Relaxed structures: Fr2AsP2

In Fr2AsP2, a fraction x of the As atoms was replaced by Bi. Every composition used one cell of 10 atoms with 2 of these sites, and the atoms and the lattice relaxed.

Fr4BiAsP4 (Fmm2), relaxed in PBEsol:
{"group": "Fmm2", "cell": {"a": 9.927, "b": 10.41, "c": 15.323}, "sites": [["As", "4a", 0, 0, 0.3537], ["Bi", "4a", 0, 0, 0.6601], ["Fr", "8b", 0.25, 0.25, 0.2527], ["Fr", "8c", 0, 0.2184, 0.9974], ["P", "8d", 0.2001, 0, 0.4267], ["P", "8d", 0.2164, 0, 0.5664]]}

Fr2BiP2 (Fmmm), relaxed in PBEsol:
{"group": "Fmmm", "cell": {"a": 10.16, "b": 10.595, "c": 15.376}, "sites": [["Bi", "8i", 0, 0, 0.341], ["Fr", "8f", 0.25, 0.25, 0.25], ["Fr", "8h", 0, 0.2184, 0], ["P", "16n", 0.2154, 0, 0.4304]]}

Fr2BiP2 (Fmmm), relaxed in r2SCAN:
{"group": "Fmmm", "cell": {"a": 10.379, "b": 10.824, "c": 15.57}, "sites": [["Bi", "8i", 0, 0, 0.3425], ["Fr", "8f", 0.25, 0.25, 0.25], ["Fr", "8h", 0, 0.2151, 0], ["P", "16n", 0.2115, 0, 0.4314]]}
